Relaxed surfaces of GdYO2H2 (I-42d)

Miller indices refer to the conventional cell with roughly a = 5.3 Å, c = 10.6 Å. A slab's termination, or an adsorbate's site, needn't be the most stable one. Unless it was free, the lattice is the bulk crystal's, which may come from another functional.

A (111) slab (12 Gd, 24 H, 24 O and 12 Y atoms), relaxed in r2SCAN with the first 28 atoms held:
72
Lattice="7.527 0 0 -3.7635 11.2874 0 0 0 26.0465" pbc="T T F"
O -1.902 8.785 11.238
H -0.003 3.136 11.254
H 3.767 3.134 11.26
O 1.902 8.772 11.276
Gd 0 10.033 11.701
Y 3.764 10.033 11.701
H 5.649 0 12.141
O 0.02 5.65 12.125
H -1.885 11.285 12.147
O 3.743 5.636 12.163
Gd -1.882 6.897 12.588
Y 1.882 6.897 12.588
O 5.625 2.514 13.012
H 0.003 8.15 13.034
H 3.76 8.152 13.028
O 1.902 2.501 13.05
Gd 0 3.761 13.475
Y 3.764 3.761 13.475
H 1.885 5.017 13.915
H 5.642 5.014 13.921
O -0.02 10.652 13.937
O 3.784 10.666 13.899
Y 1.882 0.626 14.362
Gd 5.645 0.626 14.362
H 0.003 1.879 14.808
H 3.76 1.881 14.802
O -1.862 7.517 14.824
O 1.862 7.53 14.786
O 1.862 9.996 7.833
O -1.862 9.975 7.868
Gd 3.761 11.083 8.241
Y 0.002 11.072 8.28
H 1.918 1.263 8.368
H 5.611 1.278 8.382
O -0.024 6.916 8.724
O 3.789 6.939 8.694
Y -1.879 8.079 9.047
Gd 1.88 8.069 9.029
O 1.856 3.888 9.616
O 5.67 3.873 9.641
H 0.006 9.4 9.56
H 3.757 9.416 9.554
Y -0.005 5.06 9.909
Gd 3.768 5.052 9.889
O -0.022 0.596 10.337
O 3.786 0.606 10.334
H -1.885 6.31 10.469
H 1.886 6.312 10.473
Gd 1.881 1.963 10.632
Y 5.646 1.963 10.633
Y -0.003 8.797 15.258
Gd 3.767 8.795 15.261
O -0.013 4.38 15.734
O 3.777 4.389 15.704
H -1.883 10.072 15.722
H 1.882 10.065 15.707
Y -1.875 5.648 16.016
Gd 1.876 5.659 16.031
O 1.868 1.32 16.585
O 5.659 1.33 16.602
H -0.024 6.825 16.752
H 3.789 6.81 16.753
Y -0.001 2.534 16.94
Gd 3.765 2.543 16.956
O 0.017 9.711 17.363
O 3.745 9.715 17.401
H 1.86 3.827 17.68
H 5.665 3.859 17.67
Y 1.879 10.747 17.741
Gd -1.88 10.73 17.782
H 3.796 0.822 18.64
H -0.027 0.872 18.624

A (110) slab (6 Gd, 12 H, 12 O and 6 Y atoms), relaxed in r2SCAN:
36
Lattice="6.5172 0 0 -2.1706 6.1451 0 0 0 24.829" pbc="T T F"
H 2.171 0.715 7.452
H 4.406 3.85 7.46
Gd 2.133 3.102 7.848
Y 6.479 0.025 7.9
O 0.114 2.2 7.909
O 2.311 5.304 7.879
Gd 3.254 0.003 9.524
Y -1.085 3.074 9.518
H 5.411 0.784 9.625
O 3.247 2.341 9.588
H 1.076 3.849 9.601
O -1.112 5.368 9.595
O -0.012 2.341 11.441
Gd 6.493 0.016 11.515
H 2.155 0.794 11.478
Y 2.151 3.09 11.503
H 4.312 3.852 11.47
O 2.134 5.379 11.482
Y 3.236 0.017 13.326
O 3.219 2.306 13.347
Gd 5.408 3.089 13.314
H 5.397 0.78 13.359
H 1.069 3.866 13.351
O -1.097 5.414 13.388
H 2.161 0.776 15.228
O -0.027 2.296 15.234
H 4.325 3.857 15.204
O 2.162 5.414 15.241
Y 0 0.001 15.31
Gd 2.168 3.075 15.305
Y 5.394 3.098 16.929
O -0.972 5.273 16.92
Gd 3.218 0.03 16.981
O 3.396 2.232 16.95
H 5.491 0.778 17.369
H 1.086 3.788 17.377

A (111) slab (12 Gd, 24 H, 24 O and 12 Y atoms, net moment 2 μB), relaxed in r2SCAN with the first 30 atoms held:
72
Lattice="7.527 0 0 -3.7635 11.2874 0 0 0 25.5999" pbc="T T F"
Gd 1.882 1.881 10.814
Y 5.645 1.881 10.814
O -1.902 8.785 11.238
H -0.003 3.136 11.254
H 3.767 3.134 11.26
O 1.902 8.772 11.276
Gd 0 10.033 11.701
Y 3.764 10.033 11.701
H 5.649 0 12.141
O 0.02 5.65 12.125
H -1.885 11.285 12.147
O 3.743 5.636 12.163
Gd -1.882 6.897 12.588
Y 1.882 6.897 12.588
O 5.625 2.514 13.012
H 0.003 8.15 13.034
H 3.76 8.152 13.028
O 1.902 2.501 13.05
Gd 0 3.761 13.475
Y 3.764 3.761 13.475
H 1.885 5.017 13.915
H 5.642 5.014 13.921
O -0.02 10.652 13.937
O 3.784 10.666 13.899
Y 1.882 0.626 14.362
Gd 5.645 0.626 14.362
H 0.003 1.879 14.808
H 3.76 1.881 14.802
O -1.862 7.517 14.824
O 1.862 7.53 14.786
H 4.193 0.234 5.733
H 3.48 0.459 5.736
O -1.867 9.963 7.896
O 1.867 9.986 7.853
Y 0.002 11.071 8.312
Gd 3.762 11.082 8.286
H 1.917 1.233 8.442
H 5.616 1.242 8.461
O -0.024 6.876 8.729
O 3.788 6.904 8.702
Y -1.878 8.047 9.049
Gd 1.879 8.04 9.03
H 0.008 9.377 9.573
H 3.754 9.397 9.571
O 1.858 3.821 9.72
O 5.669 3.806 9.743
Y -0.004 5.001 9.923
Gd 3.768 4.994 9.9
O -0.021 0.569 10.415
O 3.785 0.58 10.405
H -1.886 6.291 10.478
H 1.887 6.294 10.482
Y -0.005 8.793 15.24
Gd 3.769 8.793 15.245
O -0.013 4.381 15.728
O 3.778 4.381 15.703
H -1.882 10.064 15.7
H 1.882 10.052 15.686
Y -1.875 5.655 16.016
Gd 1.875 5.667 16.031
O 1.864 1.314 16.605
O 5.664 1.312 16.649
H -0.024 6.823 16.741
H 3.79 6.81 16.743
Y 0.001 2.562 16.935
Gd 3.763 2.569 16.957
O 0.016 9.702 17.348
O 3.746 9.718 17.39
H 1.857 3.846 17.647
H 5.669 3.878 17.641
Y 1.874 10.684 17.746
Gd -1.875 10.689 17.79

A (112) slab (8 Gd, 16 H, 16 O and 8 Y atoms), relaxed in r2SCAN with the first 24 atoms held:
48
Lattice="6.5172 0 0 0 7.527 0 0 0 26.1531" pbc="T T F"
O 6.505 0.02 10.795
O 3.246 1.862 10.795
O 0.011 3.743 10.763
O 3.27 5.665 10.763
Y 4.344 0 11.547
Y 1.085 1.882 11.547
Gd 4.344 3.764 11.547
Gd 1.085 5.645 11.547
H 2.173 0.003 12.313
H 5.432 1.878 12.313
H 2.169 3.76 12.318
H 5.428 5.649 12.318
O 1.096 1.902 13.835
O 4.355 7.507 13.835
O 4.332 3.784 13.868
O 1.073 5.625 13.868
Gd 2.171 0 14.62
Gd 5.429 1.882 14.62
Y 2.171 3.764 14.62
Y 5.429 5.645 14.62
H 3.255 1.885 15.391
H 0 3.767 15.385
H 3.258 5.642 15.385
H 6.513 7.524 15.391
O 5.447 1.907 7.841
O 2.188 7.502 7.841
O 2.156 3.789 7.861
O 5.414 5.621 7.861
Gd 3.257 1.886 8.421
Y 0 3.767 8.441
Y 3.259 5.642 8.441
Gd 6.516 7.524 8.421
H 4.351 0.007 9.351
H 1.092 1.875 9.351
H 4.337 3.757 9.352
H 1.078 5.653 9.352
O 2.162 0.02 17.005
O 5.42 1.862 17.005
O 2.179 3.744 16.979
O 5.437 5.665 16.979
Y 6.516 0.003 17.616
Y 3.258 1.879 17.616
Gd 6.514 3.761 17.636
Gd 3.256 5.648 17.636
H 4.362 0.023 18.69
H 1.103 1.859 18.69
H 4.322 3.737 18.689
H 1.064 5.672 18.689

A (102) slab (12 Gd, 24 H, 24 O and 12 Y atoms), relaxed in r2SCAN:
72
Lattice="5.3224 0 0 0 15.0517 0 0 0 24.8275" pbc="T T F"
H 1.368 1.93 7.453
H 1.36 5.644 7.46
H 1.363 9.36 7.455
H 1.373 13.168 7.455
Gd 5.275 0 7.849
O 4.154 1.908 7.879
Y 5.273 3.777 7.894
O 4.159 5.65 7.893
Y 5.273 7.524 7.899
O 4.135 9.38 7.908
Gd 5.275 11.273 7.853
O 4.131 13.164 7.894
Gd 2.656 1.885 9.514
Gd 2.656 5.648 9.525
Y 2.661 9.402 9.528
Y 2.66 13.165 9.516
O 1.282 3.768 9.607
H 3.972 3.768 9.622
O 1.311 7.549 9.591
H 3.972 7.527 9.627
O 1.331 11.281 9.575
H 3.972 11.281 9.605
O 1.302 15.027 9.59
H 3.972 15.049 9.599
O 3.958 13.186 11.438
H 1.294 1.873 11.464
O 3.989 1.877 11.453
Y 5.293 3.763 11.51
H 1.299 5.643 11.483
O 3.962 5.626 11.485
Gd 5.295 7.525 11.52
H 1.304 9.412 11.484
O 3.93 9.41 11.469
Gd 5.294 11.286 11.506
H 1.301 13.17 11.464
Y 5.293 15.05 11.496
Gd 2.633 1.879 13.307
O 1.3 3.778 13.343
H 3.96 3.761 13.345
Y 2.632 5.641 13.317
Y 2.632 9.406 13.331
Gd 2.633 13.17 13.321
H 3.965 15.044 13.344
O 1.328 7.527 13.375
H 3.956 7.531 13.364
O 1.297 11.27 13.39
H 3.962 11.286 13.364
O 1.269 15.046 13.358
H 1.311 1.878 15.201
O 3.972 1.855 15.236
H 1.31 5.636 15.206
O 3.943 5.636 15.22
H 1.31 9.407 15.229
O 3.963 9.429 15.238
H 1.311 13.175 15.223
Y 5.321 0.002 15.299
Gd 5.317 3.757 15.302
Gd 5.317 7.519 15.313
Y 5.321 11.291 15.311
O 3.992 13.175 15.253
O 1.473 0.025 16.92
Y 2.612 1.88 16.929
O 1.497 3.754 16.935
Y 2.611 5.627 16.933
O 1.492 7.497 16.949
O 1.469 11.292 16.934
Gd 2.613 9.404 16.979
Gd 2.614 13.183 16.974
H 4.023 0.044 17.373
H 4.021 3.76 17.368
H 4.029 7.475 17.374
H 4.034 11.288 17.373
